Relaxed structures from a DFT study of interstitial Ta at the 30° Shockley partial in Si (Fd-3m)

They can include metastable forms and reference structures, such as a clean host or a free molecule. Learned potentials proposed many of the starting structures, and made any amorphous part.

The defect in the dipole's cell (Si576Ta, net moment 1 μB), relaxed in r2SCAN:
577
Lattice="20.5541 -18.8822 0.9265 19.5229 18.8822 -0.7957 0 0 15.3992" pbc="T T T"
Si 12.004 9.021 -0.335
Si 27.568 9.825 -0.267
Si 25.383 6.673 -0.182
Si 25.363 9.021 -0.187
Si 14.239 9.808 -0.198
Si 14.252 12.174 -0.17
Si 21.019 2.74 -0.051
Si 16.551 3.532 -0.085
Si 23.227 3.53 -0.079
Si 16.502 5.888 -0.148
Si 23.174 5.883 -0.129
Si 18.727 6.667 -0.123
Si 18.709 9.024 -0.135
Si 20.932 9.806 -0.133
Si 20.94 12.163 -0.102
Si 16.496 12.947 -0.107
Si 23.16 12.949 -0.13
Si 16.566 15.305 -0.06
Si 23.195 15.306 -0.065
Si 18.807 16.107 -0.017
Si 12.38 -0.411 0.14
Si 14.552 0.389 0.067
Si 21.118 0.386 0.055
Si 25.746 -2.747 0.236
Si 30.26 -3.334 0.304
Si 12.422 -2.778 0.265
Si 28.084 -6.63 0.41
Si 10.289 -6.035 0.434
Si 10.285 -3.726 0.436
Si 30.287 -5.739 0.489
Si 8.049 -6.726 0.555
Si 5.879 -2.773 0.671
Si 32.529 -2.642 0.726
Si 5.952 -0.391 0.849
Si 3.788 0.41 0.941
Si 39.552 -0.406 1.066
Si 37.364 0.407 1.113
Si 4.063 2.764 1.163
Si 6.332 3.53 1.243
Si 32.828 -0.363 1.277
Si 6.374 5.895 1.319
Si 33.116 3.608 1.43
Si 33.134 5.947 1.477
Si 8.624 6.645 1.519
Si 30.908 2.872 1.645
Si 28.701 6.718 1.604
Si 28.689 9.055 1.629
Si 10.871 9.787 1.566
Si 9.186 -0.624 1.717
Si 10.95 2.695 1.681
Si 13.139 5.879 1.684
Si 26.505 5.899 1.73
Si 15.359 9.032 1.744
Si 24.255 9.8 1.749
Si 24.351 2.745 1.844
Si 13.174 3.516 1.763
Si 26.548 3.547 1.774
Si 19.844 5.881 1.81
Si 15.369 6.67 1.761
Si 22.061 6.664 1.798
Si 22.039 9.017 1.788
Si 17.592 9.81 1.788
Si 24.255 12.148 1.776
Si 17.607 12.169 1.821
Si 19.837 12.953 1.833
Si 28.849 -0.385 1.908
Si 24.478 0.391 1.926
Si 17.681 2.743 1.861
Si 19.898 3.526 1.864
Si 19.889 15.31 1.902
Si 22.115 16.108 1.884
Si 15.597 -0.4 2.04
Si 22.273 -0.4 1.969
Si 11.246 0.368 2.036
Si 17.802 0.391 2.001
Si 17.965 -16.108 2.092
Si 20.191 -15.316 2.077
Si 20.24 -12.959 2.149
Si 20.175 -3.535 2.108
Si 15.725 -2.754 2.126
Si 22.391 -2.753 2.109
Si 15.822 -12.156 2.203
Si 22.47 -12.177 2.166
Si 15.822 -9.808 2.228
Si 22.486 -9.817 2.195
Si 18.037 -9.025 2.191
Si 24.718 -9.038 2.243
Si 18.014 -6.673 2.178
Si 24.707 -6.676 2.223
Si 13.57 -5.905 2.241
Si 20.231 -5.89 2.167
Si 13.527 -3.552 2.191
Si 26.914 -3.534 2.183
Si 11.388 -9.065 2.347
Si 26.936 -5.891 2.309
Si 9.17 -2.884 2.327
Si 29.119 -2.7 2.259
Si 30.898 0.613 2.264
Si 29.178 -9.853 2.399
Si 11.375 -6.727 2.37
Si 6.943 -5.956 2.499
Ta 31.464 -4.263 2.506
Si 6.962 -3.618 2.546
Si 31.474 -6.745 2.576
Si 33.754 -5.932 2.712
Si 7.257 0.367 2.697
Si 33.832 -3.528 2.819
Si 36.063 -2.74 2.804
Si 2.717 -0.405 2.859
Si 0.526 0.399 2.912
Si 36.298 -0.39 3.041
Si 34.124 0.385 3.138
Si 7.477 2.708 3.151
Si 34.202 2.768 3.307
Si 32.028 6.717 3.421
Si 9.748 3.435 3.537
Si 29.793 3.716 3.535
Si 9.753 5.827 3.48
Si 29.788 6.024 3.539
Si 11.999 9.034 3.547
Si 11.99 6.65 3.581
Si 27.583 9.81 3.582
Si 14.318 2.735 3.729
Si 27.653 2.768 3.697
Si 16.496 5.883 3.702
Si 23.183 5.882 3.719
Si 18.722 6.665 3.727
Si 25.394 6.674 3.665
Si 18.708 9.023 3.714
Si 25.369 9.024 3.662
Si 14.238 9.816 3.661
Si 20.932 9.808 3.716
Si 14.274 12.185 3.726
Si 20.947 12.165 3.746
Si 23.169 12.952 3.716
Si 27.698 0.4 3.8
Si 21.027 2.742 3.797
Si 16.544 3.526 3.766
Si 23.236 3.528 3.768
Si 16.51 12.954 3.758
Si 16.552 15.313 3.827
Si 23.217 15.309 3.78
Si 18.792 16.109 3.841
Si 18.956 -0.396 3.916
Si 25.527 -0.4 3.895
Si 14.438 0.386 3.947
Si 21.161 0.389 3.892
Si 21.273 -16.116 3.995
Si 16.885 -15.311 4.044
Si 23.515 -15.324 4.021
Si 19.055 -2.75 4.023
Si 12.226 -0.428 4.046
Si 16.919 -12.955 4.11
Si 23.571 -12.966 4.095
Si 19.138 -12.17 4.084
Si 19.145 -9.814 4.113
Si 21.369 -9.032 4.117
Si 21.348 -6.676 4.101
Si 16.902 -5.891 4.104
Si 23.573 -5.897 4.13
Si 16.847 -3.539 4.05
Si 23.526 -3.541 4.052
Si 12.414 -2.774 4.121
Si 25.75 -2.748 4.072
Si 25.812 -12.195 4.162
Si 12.509 -9.834 4.242
Si 25.833 -9.831 4.183
Si 14.713 -9.028 4.163
Si 14.692 -6.679 4.154
Si 28.07 -9.057 4.306
Si 28.071 -6.688 4.259
Si 10.245 -5.915 4.291
Si 10.225 -3.554 4.299
Si 8.046 -6.726 4.406
Si 30.309 -5.949 4.477
Si 30.314 -3.507 4.472
Si 5.919 -2.791 4.513
Si 6.132 -0.429 4.636
Si 32.655 -2.751 4.746
Si 3.924 0.392 4.745
Si 30.94 0.615 4.713
Si 32.978 -0.409 5.03
Si 39.496 -0.406 4.959
Si 37.306 0.402 5.031
Si 4.083 2.756 5.002
Si 6.346 3.519 5.078
Si 6.384 5.886 5.161
Si 33.134 3.615 5.252
Si 33.141 5.952 5.323
Si 30.933 2.867 5.368
Si 8.631 6.643 5.368
Si 10.922 2.681 5.546
Si 13.129 5.869 5.538
Si 28.697 6.721 5.502
Si 28.688 9.058 5.502
Si 10.885 9.815 5.458
Si 13.159 3.501 5.616
Si 26.543 3.544 5.625
Si 26.501 5.898 5.587
Si 15.364 6.658 5.613
Si 22.062 6.664 5.643
Si 15.361 9.02 5.594
Si 22.039 9.016 5.635
Si 17.594 9.805 5.637
Si 24.253 9.799 5.597
Si 24.25 12.147 5.629
Si 28.978 -0.337 5.664
Si 17.684 2.745 5.707
Si 24.346 2.744 5.701
Si 19.9 3.527 5.71
Si 19.846 5.882 5.657
Si 17.624 12.164 5.674
Si 19.85 12.952 5.683
Si 19.898 15.309 5.747
Si 22.125 16.108 5.724
Si 15.631 -0.4 5.844
Si 22.249 -0.402 5.847
Si 17.827 0.393 5.82
Si 24.446 0.389 5.819
Si 20.184 -15.317 5.936
Si 17.955 -16.111 5.957
Si 20.235 -12.959 6.003
Si 15.827 -12.153 6.048
Si 22.464 -12.174 6.02
Si 22.484 -9.814 6.047
Si 18.038 -9.024 6.042
Si 18.012 -6.672 6.032
Si 20.229 -5.89 6.02
Si 13.532 -3.555 6.039
Si 20.175 -3.536 5.959
Si 26.884 -3.523 6.048
Si 15.728 -2.754 5.966
Si 22.392 -2.754 5.96
Si 11.089 0.349 5.987
Si 15.823 -9.805 6.078
Si 24.717 -9.036 6.096
Si 24.707 -6.672 6.073
Si 13.575 -5.908 6.083
Si 11.388 -9.068 6.172
Si 11.378 -6.731 6.17
Si 26.943 -5.889 6.152
Si 29.094 -2.655 6.2
Si 29.203 -9.858 6.258
Si 9.144 -2.873 6.305
Si 31.476 -6.698 6.384
Si 6.937 -5.959 6.353
Si 6.944 -3.622 6.424
Si 33.708 -5.914 6.564
Si 33.771 -3.555 6.637
Si 36.016 -2.77 6.696
Si 2.78 -0.405 6.658
Si 0.588 0.399 6.724
Si 7.091 0.394 6.651
Si 36.154 -0.402 6.938
Si 9.142 -0.621 6.96
Si 33.946 0.417 7.041
Si 7.448 2.723 7.022
Si 34.159 2.781 7.163
Si 9.746 5.827 7.336
Si 32.03 6.717 7.269
Si 9.732 3.44 7.394
Si 29.851 3.547 7.373
Si 29.831 5.907 7.382
Si 11.989 6.635 7.442
Si 12.002 9.008 7.402
Si 27.568 9.825 7.432
Si 27.659 2.769 7.546
Si 25.382 6.673 7.515
Si 25.363 9.021 7.511
Si 14.24 9.799 7.51
Si 27.846 0.422 7.618
Si 14.331 2.737 7.575
Si 21.018 2.74 7.647
Si 16.552 3.53 7.614
Si 23.226 3.53 7.618
Si 16.502 5.886 7.552
Si 23.173 5.883 7.569
Si 18.727 6.667 7.577
Si 18.71 9.023 7.566
Si 20.934 9.806 7.567
Si 14.273 12.165 7.551
Si 20.946 12.163 7.601
Si 16.512 12.949 7.6
Si 23.163 12.95 7.57
Si 23.195 15.306 7.635
Si 25.634 -0.396 7.719
Si 16.579 15.308 7.672
Si 18.815 16.106 7.692
Si 21.29 -16.115 7.84
Si 12.379 -0.41 7.839
Si 18.913 -0.398 7.776
Si 14.551 0.39 7.766
Si 21.117 0.387 7.751
Si 16.861 -15.316 7.9
Si 23.53 -15.323 7.862
Si 23.581 -12.964 7.939
Si 19.13 -12.173 7.936
Si 16.837 -3.538 7.9
Si 23.522 -3.537 7.907
Si 19.044 -2.751 7.871
Si 25.746 -2.747 7.944
Si 16.908 -12.958 7.962
Si 25.823 -12.193 8.006
Si 19.144 -9.816 7.963
Si 25.844 -9.824 8.031
Si 14.706 -9.032 8.013
Si 21.367 -9.032 7.968
Si 14.681 -6.683 8.006
Si 21.35 -6.675 7.952
Si 16.891 -5.891 7.954
Si 23.575 -5.895 7.981
Si 12.421 -2.778 7.964
Si 12.493 -9.819 8.093
Si 28.09 -6.663 8.108
Si 10.288 -6.035 8.133
Si 10.284 -3.726 8.134
Si 28.084 -9.043 8.153
Si 30.329 -5.846 8.233
Si 30.341 -3.454 8.151
Si 8.049 -6.726 8.254
Si 5.879 -2.773 8.37
Si 32.612 -2.72 8.533
Si 5.953 -0.392 8.549
Si 3.789 0.41 8.642
Si 39.553 -0.407 8.769
Si 37.361 0.398 8.822
Si 4.065 2.765 8.863
Si 6.333 3.531 8.944
Si 32.825 -0.378 8.981
Si 6.377 5.895 9.02
Si 33.116 3.608 9.129
Si 33.133 5.947 9.176
Si 8.626 6.648 9.221
Si 30.907 2.876 9.344
Si 28.7 6.72 9.303
Si 28.688 9.057 9.328
Si 10.878 9.836 9.288
Si 9.186 -0.624 9.416
Si 10.95 2.693 9.382
Si 13.14 5.873 9.391
Si 26.503 5.903 9.428
Si 15.363 9.024 9.447
Si 24.256 9.8 9.447
Si 24.348 2.747 9.542
Si 13.176 3.512 9.467
Si 26.543 3.553 9.472
Si 19.844 5.88 9.509
Si 15.371 6.663 9.464
Si 22.061 6.663 9.497
Si 22.04 9.016 9.487
Si 17.594 9.807 9.489
Si 24.257 12.148 9.476
Si 17.614 12.166 9.526
Si 19.842 12.952 9.536
Si 28.832 -0.375 9.627
Si 24.473 0.393 9.625
Si 17.681 2.742 9.561
Si 19.898 3.525 9.563
Si 19.897 15.309 9.607
Si 22.12 16.108 9.586
Si 15.597 -0.4 9.739
Si 22.268 -0.399 9.667
Si 11.246 0.367 9.737
Si 17.802 0.39 9.7
Si 17.965 -16.115 9.795
Si 20.19 -15.319 9.778
Si 20.239 -12.961 9.849
Si 20.167 -3.536 9.805
Si 15.724 -2.754 9.824
Si 22.381 -2.752 9.806
Si 15.821 -12.156 9.903
Si 22.469 -12.178 9.867
Si 15.82 -9.808 9.928
Si 22.485 -9.818 9.895
Si 18.035 -9.026 9.89
Si 24.718 -9.04 9.944
Si 18.011 -6.673 9.877
Si 24.706 -6.677 9.921
Si 13.569 -5.905 9.94
Si 20.227 -5.89 9.867
Si 13.526 -3.552 9.89
Si 26.9 -3.528 9.907
Si 11.387 -9.064 10.046
Si 26.939 -5.891 10.002
Si 9.17 -2.884 10.026
Si 29.126 -2.704 9.992
Si 30.893 0.616 9.953
Si 29.202 -9.852 10.107
Si 11.375 -6.726 10.069
Si 31.452 -6.663 10.192
Si 6.945 -5.956 10.2
Si 6.962 -3.618 10.245
Si 33.701 -5.907 10.381
Si 33.75 -3.542 10.442
Si 7.257 0.366 10.398
Si 36.018 -2.774 10.52
Si 2.719 -0.405 10.56
Si 0.528 0.4 10.612
Si 36.29 -0.419 10.74
Si 34.124 0.381 10.832
Si 7.478 2.707 10.851
Si 34.199 2.763 11.005
Si 32.027 6.718 11.12
Si 9.748 3.434 11.238
Si 29.792 3.719 11.235
Si 9.753 5.827 11.181
Si 29.787 6.027 11.238
Si 11.992 9.035 11.243
Si 11.988 6.652 11.285
Si 27.583 9.811 11.282
Si 14.32 2.731 11.43
Si 27.647 2.784 11.396
Si 16.498 5.88 11.403
Si 23.183 5.882 11.418
Si 18.723 6.663 11.428
Si 25.393 6.677 11.364
Si 18.711 9.02 11.414
Si 25.369 9.026 11.361
Si 14.233 9.813 11.357
Si 20.934 9.806 11.416
Si 14.252 12.182 11.393
Si 20.949 12.164 11.447
Si 16.495 12.954 11.45
Si 23.17 12.951 11.418
Si 27.682 0.421 11.508
Si 21.026 2.742 11.496
Si 16.545 3.523 11.467
Si 23.234 3.528 11.468
Si 16.552 15.314 11.519
Si 23.22 15.309 11.481
Si 18.791 16.107 11.541
Si 18.955 -0.396 11.615
Si 25.516 -0.394 11.597
Si 14.44 0.383 11.648
Si 21.159 0.389 11.592
Si 21.276 -16.114 11.695
Si 16.883 -15.314 11.743
Si 23.518 -15.32 11.721
Si 16.845 -3.539 11.749
Si 23.507 -3.541 11.749
Si 19.051 -2.749 11.722
Si 12.226 -0.429 11.746
Si 16.916 -12.958 11.809
Si 23.575 -12.961 11.795
Si 19.136 -12.172 11.783
Si 19.143 -9.815 11.812
Si 21.366 -9.033 11.816
Si 21.345 -6.677 11.799
Si 16.9 -5.891 11.803
Si 23.569 -5.897 11.827
Si 12.415 -2.775 11.821
Si 25.721 -2.743 11.78
Si 25.818 -12.186 11.861
Si 12.508 -9.833 11.942
Si 25.843 -9.818 11.883
Si 14.712 -9.027 11.862
Si 14.691 -6.679 11.854
Si 28.083 -9.038 12.001
Si 28.091 -6.658 11.958
Si 10.245 -5.915 11.992
Si 10.225 -3.554 11.999
Si 30.352 -3.457 11.968
Si 8.047 -6.725 12.107
Si 30.33 -5.843 12.074
Si 5.922 -2.791 12.214
Si 6.133 -0.429 12.336
Si 32.634 -2.733 12.356
Si 3.926 0.393 12.445
Si 30.933 0.614 12.406
Si 32.981 -0.404 12.729
Si 39.495 -0.407 12.657
Si 37.303 0.397 12.721
Si 4.084 2.758 12.702
Si 6.347 3.523 12.777
Si 33.133 3.615 12.949
Si 6.386 5.892 12.861
Si 33.139 5.952 13.021
Si 30.933 2.865 13.065
Si 8.631 6.652 13.065
Si 10.872 9.859 13.137
Si 10.923 2.68 13.245
Si 13.13 5.864 13.234
Si 28.697 6.722 13.202
Si 28.688 9.058 13.203
Si 13.16 3.498 13.316
Si 26.54 3.552 13.327
Si 26.499 5.903 13.287
Si 15.363 6.658 13.311
Si 22.063 6.663 13.343
Si 15.359 9.021 13.288
Si 22.039 9.016 13.336
Si 17.592 9.803 13.335
Si 24.254 9.798 13.298
Si 24.251 12.146 13.33
Si 28.964 -0.327 13.356
Si 17.685 2.744 13.408
Si 24.344 2.746 13.402
Si 19.901 3.527 13.411
Si 19.847 5.881 13.357
Si 17.611 12.162 13.366
Si 19.842 12.951 13.38
Si 19.899 15.309 13.443
Si 22.126 16.108 13.424
Si 15.632 -0.402 13.545
Si 22.246 -0.401 13.548
Si 17.828 0.392 13.521
Si 24.442 0.392 13.524
Si 20.183 -15.317 13.634
Si 17.955 -16.115 13.653
Si 20.235 -12.96 13.702
Si 15.826 -12.153 13.747
Si 22.465 -12.173 13.719
Si 22.484 -9.814 13.745
Si 18.037 -9.024 13.742
Si 18.012 -6.672 13.731
Si 20.228 -5.891 13.719
Si 13.532 -3.556 13.739
Si 20.17 -3.536 13.659
Si 26.875 -3.516 13.734
Si 15.729 -2.755 13.668
Si 22.384 -2.754 13.661
Si 29.084 -2.66 13.739
Si 11.089 0.348 13.686
Si 15.822 -9.805 13.777
Si 24.716 -9.032 13.793
Si 24.706 -6.67 13.767
Si 13.575 -5.908 13.784
Si 26.938 -5.88 13.846
Si 11.388 -9.067 13.872
Si 11.379 -6.731 13.871
Si 29.202 -9.845 13.955
Si 9.145 -2.873 14.005
Si 31.444 -6.633 14.056
Si 6.938 -5.959 14.054
Si 6.945 -3.622 14.125
Si 33.692 -5.894 14.237
Si 33.731 -3.531 14.295
Si 35.992 -2.76 14.372
Si 2.78 -0.404 14.356
Si 0.587 0.4 14.421
Si 7.091 0.395 14.351
Si 36.154 -0.397 14.631
Si 9.142 -0.621 14.66
Si 33.949 0.429 14.737
Si 7.448 2.725 14.721
Si 34.161 2.789 14.86
Si 9.745 5.831 15.031
Si 32.03 6.716 14.969
Si 9.732 3.442 15.093
Si 29.851 3.544 15.072
Si 29.832 5.905 15.082
Si 11.987 6.641 15.13
Si 27.658 2.77 15.242
Si 27.848 0.428 15.316
Si 14.332 2.736 15.275
Si 25.638 -0.395 15.418
Si 21.291 -16.113 15.538
Si 18.914 -0.398 15.477
Si 16.862 -15.312 15.595
Si 23.531 -15.321 15.561
Si 23.583 -12.96 15.638
Si 19.131 -12.172 15.635
Si 16.839 -3.538 15.602
Si 23.523 -3.535 15.602
Si 19.046 -2.751 15.574
Si 16.909 -12.956 15.66
Si 25.825 -12.186 15.705
Si 19.144 -9.815 15.662
Si 25.846 -9.814 15.728
Si 14.707 -9.033 15.713
Si 21.368 -9.031 15.667
Si 14.682 -6.683 15.707
Si 21.353 -6.674 15.65
Si 16.892 -5.891 15.655
Si 23.578 -5.893 15.678
Si 12.494 -9.819 15.792
Si 28.083 -9.019 15.844
